Relaxed structures from a DFT study of one CH4 molecule in hydrogenated amorphous silicon carbide (SiC:H) with 42% H (modelled as Si40C44H60)

They can include metastable forms, forms that only their symmetry keeps from distorting, and reference structures, such as a clean host or a free molecule. Many lattices were held, and may come from another functional. Learned potentials proposed many of the starting structures, and made any amorphous part.

A cell of the film with one added CH4 (45 C, 64 H and 40 Si atoms), relaxed in r2SCAN+rVV10:
149
Lattice="11.4474 0.0899 0.2457 0.0923 10.924 -0.1013 0.2457 -0.1011 11.2469" pbc="T T T"
C 1.918 2.48 0.097
Si 3.047 0.966 0.26
H 6.253 9.431 0.34
C 3.469 5.291 0.402
H 2.809 9.506 0.511
C 2.14 10.377 0.501
Si 5.195 5.806 0.923
H 5.361 0.539 0.977
C 10.573 2.046 1.006
H 7.345 2.711 1.011
C 9.47 5.012 0.974
C 8.584 8.074 0.953
Si 10.443 8.666 0.992
H 2.081 7.492 1.126
H 10.48 5.396 1.174
H 4.882 7.218 1.202
H 3.003 5.19 1.387
H 11.127 7.422 1.37
Si 9.559 0.536 1.532
C 4.483 0.971 1.476
Si 0.712 2.614 1.584
H 5.467 3.619 1.756
H 4.763 1.95 1.864
H 1.318 6.096 1.916
H 9.02 4.808 1.959
H 0.615 4.009 2.087
C 1.811 7.054 2.085
Si 1.24 10.524 2.122
H 7.072 9.975 2.161
C 10.839 10.103 2.197
H 4.264 0.323 2.332
C 5.643 4.566 2.288
H 7.258 1.047 2.366
H 6.727 4.587 2.466
H 1.112 7.709 2.584
H 5.449 8.087 2.585
Si 7.707 8.732 2.638
H 2.703 6.918 2.698
C 8.255 1.114 2.813
C 1.26 1.38 2.831
H 6.462 6.681 2.767
H 3.26 9.283 2.807
H 8.481 2.18 2.926
H 2.316 1.564 3.07
C 6.265 7.672 3.179
C 2.396 9.661 3.364
H 8.628 6.164 3.604
H 10.74 7.872 3.569
H 3.37 5.01 3.659
H 0.734 1.48 3.784
H 4.46 1.953 3.915
Si 4.736 4.471 3.926
Si 10.468 9.296 3.871
H 7.889 3.51 4.021
H 2.033 8.831 3.963
H 10.635 4.381 4.1
H 2.765 10.424 4.061
H 0.869 6.823 4.182
C 8.657 9.357 4.182
Si 8.266 0.384 4.56
H 10.548 1.432 4.575
H 5.085 9.853 4.582
C 4.589 2.731 4.672
C 8.74 6.241 4.695
Si 5.549 7.333 4.882
H 4.135 7.81 4.957
C 7.708 3.48 5.101
C 0.413 6.496 5.11
Si 10.44 5.423 5.162
C 5.578 5.523 5.229
H 0.912 9.926 5.2
C 9.819 1.321 5.382
H 2.005 2.071 5.388
Si 8.415 7.933 5.456
Si 6.17 2.478 5.625
Si 7.402 5.243 5.56
C 11.337 9.641 5.551
H 2.69 5.083 5.657
H 1.153 5.91 5.657
C 6.735 0.683 5.753
Si 5.846 9.957 5.859
Si 3.214 2.67 6.011
Si 9.204 2.974 6.103
C 6.652 8.182 6.125
H 8.189 9.915 6.273
C 3.056 4.462 6.477
Si 11.334 7.993 6.484
Si 10.382 10.913 6.533
C 10.244 4.518 6.802
Si 4.806 4.943 6.866
C 9.556 7.705 6.976
C 8.727 10.355 7.099
H 0.85 2.728 7.281
C 5.753 3.332 7.297
H 2.423 4.616 7.35
H 4.29 8.844 7.301
C 7.608 5.633 7.441
C 4.804 9.807 7.386
Si 7.533 0.866 7.459
H 1.679 6.915 7.538
H 4.036 10.558 7.525
C 3.424 1.819 7.722
C 8.465 2.477 7.663
H 2.9 0.865 7.799
Si 9.359 6.009 7.78
Si 6.564 7.219 7.824
C 0.945 7.697 7.769
H 4 6.992 7.995
H 1.528 8.605 7.972
Si 7.302 3.905 8.117
Si 11.45 3.884 8.11
C 4.898 6.371 8.113
H 0.4 0.585 8.245
Si 8.864 8.935 8.21
H 2.775 2.498 8.302
H 0.843 4.933 8.293
C 10.808 0.36 8.388
Si 5.105 2.126 8.588
Si 9.679 1.803 8.876
Si 5.872 9.902 8.932
C 6.453 0.741 8.988
H 2.121 10.066 9.043
H 4.845 5.967 9.133
C 7.251 8.558 9.109
H 2.749 4.211 9.367
C 9.916 6.301 9.631
C 10.831 3.01 9.722
Si 11.569 7.373 9.662
Si 10.191 10.049 9.65
H 10.408 5.344 9.877
H 3.841 0.663 10.145
H 4.962 9.63 10.074
Si 7.957 1.123 10.238
C 5.058 3.026 10.235
H 6.614 6.334 10.181
H 1.078 6.429 10.185
Si 6.789 3.905 10.333
Si 1.295 10.235 10.271
Si 0.547 1.699 10.482
Si 3.349 3.706 10.629
C 11.41 9.011 10.568
H 5.247 2.227 10.961
C 6.93 5.67 10.998
Si 7.833 9.065 10.994
C 8.942 10.645 11.025
C 7.948 2.725 11.225
H 3.223 6.048 11.182
Si 8.766 6.254 11.306
Si 9.789 3.251 11.357

A cell of the film with one added CH4 (45 C, 64 H and 40 Si atoms), relaxed in r2SCAN+rVV10:
149
Lattice="11.4474 0.0899 0.2457 0.0923 10.924 -0.1013 0.2457 -0.1011 11.2469" pbc="T T T"
H 2.921 6.189 0.07
Si 9.567 3.309 0.24
Si 8.528 6.307 0.169
Si 3.066 0.9 0.344
C 1.929 2.415 0.259
H 6.288 9.34 0.448
H 2.821 9.413 0.448
C 2.164 10.293 0.488
C 3.385 5.343 0.593
H 5.384 0.48 1.074
C 10.589 1.982 1.131
H 7.358 2.67 1.137
C 9.494 4.974 1.09
Si 5.159 5.809 1.063
C 8.619 8.011 1.054
Si 10.474 8.594 1.059
H 10.5 5.367 1.287
H 4.891 7.237 1.306
H 11.289 7.418 1.47
Si 9.543 0.477 1.61
C 4.49 0.867 1.579
H 2.905 5.323 1.585
Si 0.744 2.421 1.768
H 5.344 3.61 1.895
H 4.746 1.83 2.025
H 9.041 4.778 2.075
Si 1.211 10.28 2.085
H 1.992 7.979 2.237
H 7.077 9.92 2.233
C 10.793 10.039 2.231
H 4.271 0.171 2.398
H 0.697 3.751 2.435
C 5.579 4.55 2.42
H 7.245 0.997 2.461
H 6.666 4.52 2.577
H 5.442 8.046 2.718
Si 7.706 8.685 2.733
C 1.312 1.073 2.937
C 8.246 1.07 2.9
H 6.45 6.635 2.894
C 2.101 8.838 2.915
H 8.469 2.139 3.004
H 3.171 9.078 2.952
H 2.365 1.289 3.16
C 6.268 7.631 3.297
H 10.703 7.821 3.589
H 8.601 6.113 3.711
H 3.344 5.066 3.834
H 0.789 1.157 3.894
H 1.808 8.518 3.912
Si 10.435 9.238 3.917
H 4.372 1.979 4.076
H 7.863 3.475 4.137
Si 4.702 4.486 4.077
H 0.769 6.781 4.138
H 10.573 4.304 4.202
C 8.637 9.323 4.271
H 2.397 10.735 4.526
Si 8.261 0.359 4.654
H 10.544 1.432 4.658
H 5.193 9.769 4.687
C 4.548 2.753 4.831
C 8.729 6.2 4.799
Si 5.566 7.318 5.012
C 0.396 6.45 5.106
H 4.152 7.794 5.088
C 7.692 3.451 5.219
Si 10.424 5.368 5.247
H 0.863 9.831 5.179
C 5.579 5.513 5.369
C 9.82 1.298 5.468
H 1.934 2.275 5.508
C 2.787 10.607 5.525
H 1.185 5.876 5.595
Si 8.421 7.895 5.554
C 11.294 9.577 5.589
H 3.617 0.254 5.701
Si 7.398 5.213 5.682
H 2.996 9.555 5.709
Si 6.147 2.464 5.756
C 6.735 0.669 5.864
H 2.705 5.187 5.887
Si 5.9 9.913 5.992
Si 3.172 2.75 6.176
Si 9.201 2.945 6.207
C 6.679 8.147 6.255
H 1.98 0.059 6.357
H 8.198 9.898 6.359
Si 11.332 7.935 6.521
Si 10.389 10.877 6.603
C 3.071 4.529 6.677
C 10.254 4.487 6.903
Si 4.833 4.953 7.022
C 9.567 7.665 7.064
C 8.731 10.335 7.189
H 0.855 2.695 7.399
C 5.757 3.322 7.438
H 4.307 8.861 7.462
C 4.866 9.799 7.53
Si 7.538 0.852 7.571
H 2.468 4.673 7.573
C 7.62 5.601 7.563
H 1.674 6.839 7.581
H 4.139 10.59 7.679
C 8.477 2.457 7.777
C 0.949 7.631 7.803
C 3.397 1.871 7.885
Si 9.371 5.973 7.879
H 2.888 0.913 7.975
Si 6.599 7.198 7.954
H 1.544 8.534 7.998
H 4.037 6.997 8.143
Si 11.453 3.851 8.221
H 0.405 0.574 8.328
Si 7.314 3.879 8.251
C 4.934 6.376 8.265
Si 8.888 8.909 8.292
H 0.835 4.902 8.412
C 10.818 0.335 8.462
H 2.773 2.545 8.497
Si 5.093 2.139 8.738
Si 9.692 1.772 8.981
H 2.077 10.057 9.029
C 6.462 0.74 9.114
Si 5.92 9.883 9.069
C 7.295 8.531 9.223
H 4.88 5.973 9.285
H 2.7 4.203 9.578
C 9.924 6.256 9.727
Si 11.58 7.332 9.713
Si 10.201 10.02 9.731
C 10.844 2.972 9.842
H 10.419 5.301 9.975
H 3.877 0.658 10.228
H 1.103 6.399 10.23
H 5.013 9.606 10.21
Si 7.967 1.099 10.348
H 6.617 6.304 10.316
Si 1.296 10.202 10.289
C 5.042 3.041 10.401
Si 6.792 3.883 10.475
Si 0.56 1.667 10.602
C 11.42 8.964 10.624
Si 3.319 3.71 10.835
H 5.235 2.235 11.12
C 6.918 5.642 11.14
Si 7.868 9.008 11.092
C 8.946 10.604 11.112
C 7.962 2.694 11.352

A cell of the film with one added CH4 (45 C, 64 H and 40 Si atoms), relaxed in r2SCAN+rVV10:
149
Lattice="11.5108 0.0147 0.3365 0.017 11.3964 0.351 0.337 0.3487 11.2962" pbc="T T T"
C 2.855 0.782 0.296
H 0.675 6.462 0.276
H 7.398 1.215 0.363
Si 1.086 1.452 0.447
H 10.181 3.803 0.445
H 6.631 8.016 0.536
H 8.93 6.174 0.608
C 4.251 3.683 0.665
C 8.006 0.473 0.928
H 3.34 4.25 0.888
C 11.123 0.313 1.015
Si 10.344 8.061 0.969
H 5.34 10.16 1.106
Si 9.579 1.465 1.239
H 6.921 5.352 1.418
C 9.434 6.552 1.507
H 4.753 3.44 1.607
Si 1.673 8.922 1.701
H 10.183 5.791 1.773
C 1.02 2.517 1.999
H 1.754 3.334 2.03
C 5.241 10.515 2.139
H 1.91 5.71 2.197
H 4.7 6.698 2.245
Si 6.718 0.154 2.299
Si 3.561 11.433 2.263
H 6.705 8.46 2.377
C 11.225 8.899 2.441
H 6.21 1.55 2.509
H 11.544 2.991 2.468
H 7.763 4.261 2.501
C 7.165 5.183 2.476
H 9.612 1.976 2.642
Si 2.31 7.053 2.696
H 8.294 8.99 2.787
Si 8.286 6.635 2.937
C 2.754 9.87 2.928
Si 11.009 10.675 2.877
H 6.229 4.989 2.993
H 3.749 2.267 3.102
C 4.18 7.21 3.071
C 7.482 8.319 3.135
Si 4.423 9.115 3.201
C 3.333 1.269 3.286
H 9.63 10.848 3.382
Si 1.483 1.467 3.548
H 11.391 4.946 3.811
C 0.632 11.165 4.025
H 3.817 0.875 4.188
H 4.115 4.833 4.22
C 1.233 7.721 4.184
Si 10.876 8.085 4.211
H 1.882 5.063 4.29
C 7.284 11.011 4.375
C 9.383 6.641 4.457
Si 1.802 9.688 4.497
H 8.317 11.327 4.524
H 0.603 3.414 4.645
H 6.653 0.226 4.704
Si 4.517 6.206 4.653
Si 6.926 9.197 4.729
H 8.534 3.705 4.764
H 6.463 4.81 4.917
Si 10.452 5.233 4.937
C 5.078 9.226 4.941
H 9.997 2.751 5.014
H 9.783 0.421 5.093
C 1.218 2.609 5.06
H 5.407 2.67 5.134
H 2.207 3.072 5.191
Si 1.597 6.199 5.192
C 9.481 3.666 5.321
C 6.276 5.799 5.347
H 4.824 8.252 5.389
H 4.527 0.281 5.762
Si 7.983 6.58 5.803
C 10.595 9.153 5.78
Si 11.009 11.032 5.772
C 3.203 6.598 6.052
C 5.082 2.878 6.157
H 4.403 3.731 6.151
C 7.572 8.315 6.284
H 5.966 5.555 6.375
C 11.486 5.915 6.4
C 2.52 9.8 6.399
Si 4.404 10.227 6.353
H 8.261 11.467 6.54
H 4.562 2.007 6.552
Si 0.596 2.13 6.781
H 5.951 3.089 6.784
H 3.445 5.863 6.836
Si 9.079 9.143 6.908
Si 11.4 7.774 6.993
Si 2.328 8.026 7.01
C 11.553 0.342 7.07
Si 9.178 3.771 7.153
C 8.43 5.523 7.38
C 8.482 10.888 7.44
H 5.398 7.133 7.527
H 8.146 2.809 7.64
Si 0.274 4.91 7.61
H 1.729 4.6 7.707
H 7.418 5.231 7.723
Si 6.391 8.211 7.743
H 3.81 0.41 7.926
C 5.501 9.843 7.874
Si 1.545 10.782 7.861
H 6.405 1.03 7.985
C 10.81 3.338 8.014
C 10.013 8.064 8.235
Si 6.894 11.02 8.442
Si 9.987 11.387 8.425
C 2.862 0.33 8.476
H 4.376 3.36 8.546
Si 2.18 2.083 8.59
Si 8.881 6.702 8.774
C 2.734 7.776 8.819
H 4.862 9.812 8.767
H 2.574 6.705 9.01
H 3.802 7.956 8.99
H 11.525 5.774 9.135
C 3.548 3.2 9.244
C 7.334 7.63 9.292
Si 10.43 9.419 9.446
C 0.664 10.049 9.411
H 3.111 4.185 9.462
C 9.934 0.871 9.682
Si 10.683 2.597 9.773
H 6.647 6.908 9.767
C 0.913 2.016 9.928
H 9.363 5.925 9.951
Si 1.711 8.691 10.097
C 7.252 10.627 10.217
H 11.508 6.981 10.492
H 4.81 10.998 10.454
H 5.6 1.925 10.591
Si 3.366 11.198 10.604
Si 7.721 8.872 10.652
H 6.394 10.999 10.777
Si 11.6 11.69 10.779
Si 4.264 2.537 10.877
C 0.526 7.551 10.921
C 9.516 9.385 11.11
Si 8.801 11.206 11.06
H 8.899 3.655 11.221
C 9.938 3.314 11.335
C 2.783 9.56 11.309
H 5.256 4.697 11.397
H 3.716 8.99 11.485

A cell of the film with one added CH4 (45 C, 64 H and 40 Si atoms), relaxed in r2SCAN+rVV10:
149
Lattice="11.5108 0.0147 0.3365 0.017 11.3964 0.351 0.337 0.3487 11.2962" pbc="T T T"
C 2.823 0.76 0.303
H 0.669 6.46 0.274
H 7.411 1.242 0.364
Si 1.074 1.438 0.464
H 10.379 3.735 0.508
H 2.777 4.234 0.508
H 6.623 8.041 0.522
C 3.783 3.807 0.576
H 8.904 6.187 0.6
C 8.011 0.49 0.923
C 11.121 0.295 1.017
Si 10.344 8.06 0.968
H 5.345 10.141 1.103
Si 9.597 1.454 1.258
H 6.858 5.415 1.442
C 9.421 6.554 1.497
H 4.048 3.729 1.635
H 10.165 5.782 1.748
Si 1.688 8.901 1.706
C 0.999 2.495 2.024
H 1.703 3.335 2.06
C 5.245 10.503 2.133
H 1.914 5.695 2.227
Si 6.716 0.157 2.288
H 4.717 6.681 2.282
Si 3.562 11.418 2.26
H 7.767 4.276 2.421
H 6.689 8.431 2.381
C 11.239 8.883 2.439
H 6.198 1.549 2.498
H 11.512 2.936 2.509
C 7.157 5.189 2.476
H 9.617 1.937 2.67
Si 2.324 7.038 2.715
H 8.273 8.988 2.769
Si 8.29 6.633 2.94
C 2.763 9.855 2.93
Si 11.022 10.659 2.879
H 6.252 4.955 3.029
H 3.768 2.25 3.092
C 4.194 7.189 3.108
C 7.474 8.312 3.135
Si 4.432 9.107 3.212
C 3.345 1.257 3.282
H 9.642 10.819 3.385
Si 1.496 1.454 3.558
H 11.431 4.979 3.808
C 0.646 11.154 4.026
H 3.838 0.867 4.181
C 1.243 7.718 4.193
Si 10.885 8.081 4.208
H 4.127 4.789 4.306
H 1.905 5.062 4.316
C 7.295 11.014 4.363
C 9.396 6.641 4.453
Si 1.813 9.681 4.5
H 8.332 11.325 4.499
H 6.675 0.235 4.696
H 0.641 3.412 4.654
H 8.582 3.707 4.741
Si 4.527 6.181 4.696
Si 6.931 9.204 4.726
H 6.478 4.774 4.944
Si 10.482 5.245 4.93
C 5.083 9.255 4.95
H 10.044 2.759 5.006
H 9.795 0.426 5.081
C 1.241 2.598 5.073
H 2.236 3.049 5.212
Si 1.613 6.204 5.208
C 9.526 3.676 5.302
C 6.29 5.762 5.383
H 4.816 8.29 5.409
H 4.536 0.342 5.822
Si 8 6.576 5.807
C 10.603 9.155 5.77
Si 11.016 11.031 5.767
C 3.214 6.602 6.075
C 7.581 8.316 6.277
H 5.984 5.513 6.413
C 11.5 5.923 6.409
C 2.531 9.81 6.398
Si 4.412 10.265 6.362
H 8.276 11.481 6.531
Si 0.602 2.122 6.789
H 3.442 5.866 6.863
Si 9.088 9.152 6.895
Si 11.416 7.789 6.989
Si 2.342 8.039 7.015
C 11.554 0.337 7.068
Si 9.202 3.776 7.132
C 8.466 5.533 7.377
C 8.489 10.899 7.432
H 8.154 2.803 7.55
H 5.41 7.14 7.535
Si 0.292 4.907 7.612
H 1.745 4.575 7.7
H 7.458 5.244 7.719
Si 6.403 8.221 7.739
H 3.802 0.404 7.931
C 5.511 9.853 7.874
Si 1.542 10.772 7.861
H 6.402 1.047 7.952
C 10.819 3.34 8.021
C 10.029 8.094 8.224
H 4.524 2.881 8.44
Si 6.901 11.035 8.431
Si 9.988 11.4 8.426
C 2.857 0.296 8.481
Si 2.188 2.051 8.588
Si 8.914 6.731 8.76
C 2.74 7.786 8.823
H 4.877 9.823 8.771
H 2.585 6.712 9.01
H 3.806 7.972 9.001
C 3.686 3.049 9.129
H 11.569 5.771 9.14
H 3.485 4.129 9.153
C 7.357 7.645 9.285
C 0.662 10.051 9.418
Si 10.429 9.434 9.451
H 6.137 4.399 9.566
C 9.942 0.889 9.683
H 7.308 3.065 9.667
Si 10.701 2.61 9.79
H 6.674 6.92 9.758
C 0.93 2.022 9.937
H 7.846 4.737 9.948
H 9.445 5.99 9.937
C 7.028 4.034 10.082
Si 1.709 8.691 10.1
C 7.26 10.649 10.207
H 11.504 6.98 10.488
H 4.813 11.029 10.469
Si 7.727 8.891 10.645
Si 3.36 11.184 10.61
H 6.402 11.017 10.771
Si 11.606 11.695 10.78
H 5.577 1.997 10.906
Si 4.194 2.546 10.904
C 0.522 7.549 10.917
H 6.821 3.93 11.147
C 9.518 9.398 11.116
Si 8.807 11.223 11.059
C 2.793 9.541 11.313
C 10.037 3.325 11.394
H 9.04 3.767 11.354
H 4.801 4.876 11.408
H 3.723 8.963 11.472

A cell of the film with one added CH4 (45 C, 64 H and 40 Si atoms), relaxed in r2SCAN+rVV10:
149
Lattice="11.5108 0.0147 0.3365 0.017 11.3964 0.351 0.337 0.3487 11.2962" pbc="T T T"
C 2.855 0.76 0.272
H 0.647 6.484 0.264
H 7.383 1.244 0.381
Si 1.096 1.459 0.43
H 10.182 3.824 0.446
H 5.081 6.015 0.38
H 6.637 8.065 0.529
H 8.893 6.203 0.607
C 4.626 3.336 0.727
C 8 0.496 0.929
C 11.121 0.331 1.003
Si 10.319 8.083 0.963
H 3.87 4.017 1.129
H 5.342 10.145 1.11
Si 9.579 1.486 1.235
H 6.971 5.294 1.428
C 9.405 6.575 1.503
H 5.11 2.822 1.562
Si 1.642 8.921 1.704
H 10.159 5.813 1.753
C 1.047 2.533 1.976
H 1.799 3.337 1.996
H 0.07 3.014 2.098
C 5.239 10.511 2.139
H 1.907 5.711 2.208
Si 3.556 11.429 2.248
Si 6.724 0.141 2.307
H 4.692 6.702 2.302
H 6.64 8.404 2.393
C 11.203 8.911 2.439
C 7.162 5.169 2.502
H 6.226 1.525 2.567
H 9.623 1.997 2.638
H 7.74 4.238 2.591
Si 2.298 7.059 2.71
H 8.221 8.984 2.756
Si 8.27 6.635 2.945
C 2.74 9.874 2.916
Si 11 10.694 2.865
H 6.199 5.011 2.983
H 3.757 2.261 3.102
C 4.161 7.208 3.12
C 7.435 8.302 3.137
Si 4.407 9.122 3.215
C 3.332 1.266 3.275
H 9.62 10.872 3.361
Si 1.485 1.484 3.534
H 11.385 4.971 3.811
C 0.62 11.187 4.011
H 3.812 0.862 4.174
C 1.213 7.742 4.186
Si 10.854 8.104 4.206
H 4.091 4.807 4.31
H 1.873 5.088 4.3
C 7.298 10.989 4.375
C 9.366 6.651 4.463
Si 1.789 9.716 4.486
H 8.338 11.283 4.513
H 0.611 3.435 4.63
H 6.686 0.221 4.704
Si 4.493 6.197 4.704
Si 6.904 9.192 4.734
H 8.538 3.716 4.762
H 6.442 4.789 4.926
Si 10.446 5.252 4.938
C 1.221 2.627 5.048
H 10.001 2.769 5.023
C 5.058 9.266 4.952
H 9.772 0.454 5.077
H 2.211 3.089 5.181
Si 1.581 6.224 5.199
C 9.481 3.683 5.323
C 6.257 5.769 5.383
H 4.775 8.305 5.412
H 4.528 0.357 5.82
Si 7.967 6.578 5.818
C 10.57 9.182 5.763
Si 10.994 11.059 5.758
C 3.178 6.627 6.072
C 7.554 8.316 6.285
H 5.953 5.504 6.409
C 11.471 5.941 6.402
C 2.506 9.844 6.382
Si 4.393 10.281 6.36
H 8.251 11.489 6.524
Si 0.591 2.153 6.77
H 3.399 5.902 6.872
Si 9.061 9.162 6.896
Si 11.387 7.809 6.972
Si 2.291 8.073 6.984
C 11.537 0.369 7.057
Si 9.173 3.788 7.155
C 8.433 5.54 7.395
C 8.467 10.91 7.425
H 8.134 2.828 7.631
Si 0.266 4.934 7.608
H 5.39 7.138 7.561
H 1.721 4.621 7.701
Si 6.381 8.227 7.749
H 7.428 5.253 7.756
Si 1.528 10.81 7.849
H 3.801 0.432 7.921
H 6.375 1.055 7.925
C 5.491 9.86 7.871
C 10.808 3.36 8.009
C 10.015 8.1 8.221
Si 6.879 11.049 8.424
Si 9.97 11.418 8.412
C 2.854 0.342 8.471
H 4.354 3.435 8.537
Si 2.178 2.098 8.584
Si 8.896 6.737 8.77
C 2.686 7.836 8.783
H 4.86 9.842 8.77
H 3.746 8.067 8.921
H 2.588 6.759 8.976
H 11.521 5.794 9.135
C 3.547 3.22 9.252
C 7.355 7.667 9.284
Si 10.414 9.453 9.435
C 0.642 10.082 9.399
H 3.083 4.178 9.526
C 9.923 0.903 9.671
Si 10.681 2.622 9.768
H 6.696 6.931 9.762
C 0.91 2.034 9.918
H 9.377 5.97 9.954
H 4.719 5.981 10.08
Si 1.664 8.708 10.082
C 7.24 10.668 10.202
H 5.543 1.71 10.338
H 11.458 6.983 10.493
H 4.768 10.888 10.454
Si 7.72 8.912 10.64
Si 3.335 11.171 10.594
H 4.785 7.662 10.654
Si 4.321 2.431 10.804
H 6.38 11.032 10.765
Si 11.588 11.714 10.767
C 0.487 7.563 10.905
C 4.646 6.627 10.957
Si 8.789 11.244 11.049
C 9.507 9.423 11.102
H 8.899 3.679 11.219
C 9.938 3.337 11.333
C 2.716 9.564 11.312
H 3.659 6.502 11.41
H 5.736 4.28 11.529
H 3.649 9.01 11.504

A cell of the film with one added CH4 (45 C, 64 H and 40 Si atoms), relaxed in r2SCAN+rVV10:
149
Lattice="11.5108 0.0147 0.3365 0.017 11.3964 0.351 0.337 0.3487 11.2962" pbc="T T T"
C 2.87 0.796 0.18
Si 1.098 1.464 0.331
H 8.942 6.188 0.491
C 4.309 3.677 0.56
C 8.019 0.484 0.811
C 11.136 0.324 0.899
H 3.409 4.221 0.866
Si 10.358 8.073 0.852
H 5.354 10.172 0.99
Si 9.591 1.477 1.123
H 6.933 5.364 1.307
C 9.447 6.565 1.39
H 4.885 3.416 1.453
Si 1.686 8.936 1.586
H 10.196 5.803 1.655
C 1.03 2.53 1.883
H 1.76 3.35 1.913
C 5.254 10.528 2.023
H 1.924 5.724 2.08
H 4.713 6.71 2.131
Si 3.575 11.446 2.148
Si 6.732 0.165 2.183
H 6.717 8.471 2.261
C 11.237 8.912 2.325
H 6.226 1.561 2.394
H 11.552 3 2.351
H 7.78 4.274 2.387
C 7.18 5.195 2.364
H 9.623 1.987 2.525
Si 2.324 7.067 2.581
H 8.305 9.003 2.67
Si 8.3 6.649 2.821
C 2.767 9.884 2.813
Si 11.023 10.689 2.763
H 6.247 5 2.885
H 3.76 2.284 2.977
C 4.194 7.223 2.955
C 7.495 8.332 3.019
Si 4.436 9.129 3.085
C 3.347 1.287 3.167
H 9.644 10.86 3.268
Si 1.496 1.481 3.432
H 11.407 4.962 3.695
C 0.647 11.178 3.909
H 3.834 0.899 4.07
H 4.129 4.846 4.102
C 1.247 7.734 4.069
Si 10.889 8.098 4.094
H 1.895 5.076 4.174
C 9.398 6.655 4.34
C 7.299 11.022 4.26
Si 1.816 9.702 4.382
H 8.333 11.336 4.404
H 0.619 3.428 4.53
Si 4.53 6.218 4.538
H 6.67 0.238 4.59
H 8.55 3.72 4.644
Si 6.94 9.21 4.613
H 6.472 4.817 4.809
Si 10.467 5.248 4.82
C 5.092 9.241 4.825
C 1.232 2.622 4.945
H 10.013 2.766 4.894
H 9.797 0.435 4.977
H 5.38 2.665 5.077
H 2.222 3.084 5.076
Si 1.611 6.212 5.076
C 9.496 3.68 5.202
C 6.288 5.81 5.233
H 4.837 8.268 5.274
H 4.545 0.297 5.646
Si 7.996 6.592 5.686
C 10.609 9.167 5.664
Si 11.023 11.046 5.657
C 3.216 6.611 5.937
C 5.049 2.901 6.091
H 4.37 3.754 6.059
C 7.585 8.326 6.168
Si 4.418 10.243 6.236
H 5.978 5.573 6.263
C 11.499 5.929 6.284
C 2.534 9.814 6.284
H 8.277 11.479 6.422
H 4.528 2.042 6.509
Si 0.609 2.143 6.666
H 5.915 3.13 6.716
H 3.459 5.878 6.723
Si 9.093 9.154 6.791
Si 11.414 7.788 6.876
Si 2.342 8.041 6.894
C 11.566 0.356 6.954
Si 9.192 3.783 7.034
C 8.443 5.534 7.262
C 8.496 10.9 7.323
H 5.411 7.142 7.418
H 8.158 2.82 7.516
Si 0.289 4.922 7.491
H 1.744 4.608 7.578
H 7.432 5.244 7.607
Si 6.404 8.222 7.627
Si 1.558 10.796 7.746
H 3.824 0.425 7.81
C 5.515 9.855 7.757
H 6.419 1.042 7.864
C 10.822 3.352 7.898
C 10.027 8.076 8.118
Si 6.908 11.032 8.324
Si 10 11.399 8.308
C 2.877 0.348 8.362
Si 2.19 2.099 8.476
H 4.348 3.466 8.458
Si 8.896 6.714 8.657
C 2.749 7.792 8.703
H 4.876 9.827 8.651
H 2.595 6.72 8.896
H 3.816 7.977 8.874
H 11.547 5.785 9.018
C 3.53 3.239 9.151
C 7.349 7.642 9.176
Si 10.443 9.431 9.329
C 0.678 10.061 9.295
H 3.049 4.195 9.406
C 9.946 0.882 9.565
Si 10.694 2.608 9.657
H 6.662 6.919 9.651
C 0.923 2.026 9.812
H 9.381 5.936 9.832
Si 1.724 8.705 9.981
C 7.265 10.639 10.099
H 4.822 11.006 10.34
H 5.598 1.931 10.431
H 11.522 6.994 10.376
Si 7.735 8.884 10.536
Si 3.379 11.212 10.489
H 6.406 11.012 10.658
Si 11.612 11.702 10.663
Si 4.276 2.552 10.758
C 0.541 7.563 10.805
Si 8.813 11.219 10.943
C 9.53 9.398 10.993
H 8.911 3.667 11.106
C 9.95 3.326 11.219
C 2.794 9.574 11.194
H 5.258 4.718 11.262
H 3.728 9.006 11.37
H 7.748 1.575 11.544
H 1.027 6.823 11.455
H 10.531 4.163 11.625
H 6.981 8.379 11.716
